Relaxed surfaces of SrCaO4H2 (P2/m)

Miller indices refer to the conventional cell with roughly a = 6.4 Å, b = 3.9 Å, c = 8.6 Å, beta = 110.1°. A slab's termination, or an adsorbate's site, needn't be the most stable one. Unless it was free, the lattice is the bulk crystal's, which may come from another functional.

A (001) slab (4 Ca, 8 H, 16 O and 4 Sr atoms), relaxed in r2SCAN:
32
Lattice="3.8769 0 0 0 6.4744 0 0 0 30.9995" pbc="T T F"
H 1.938 6.099 7.686
H 0 2.142 7.894
O 1.938 6.013 8.641
O 0 2.456 8.801
Sr 0 4.819 9.712
Ca 1.938 1.573 9.924
O 0 0.53 10.942
O 1.938 3.744 10.901
O 1.938 2.767 12.015
O 0 5.94 11.992
Ca 1.938 4.928 13.021
Sr 0 1.671 13.193
O 0 4.021 14.164
O 1.938 0.503 14.263
H 0 4.148 15.118
H 1.938 0.454 15.224
H 1.938 3.245 15.776
H 0 6.025 15.881
O 1.938 3.196 16.736
O 0 6.152 16.836
Sr 0 2.027 17.806
Ca 1.938 5.245 17.978
O 1.938 0.932 18.984
O 0 4.233 19.008
O 0 3.169 20.058
O 1.938 6.429 20.098
Ca 1.938 2.126 21.076
Sr 0 5.354 21.288
O 0 1.243 22.198
O 1.938 4.16 22.358
H 0 1.557 23.105
H 1.938 4.074 23.314
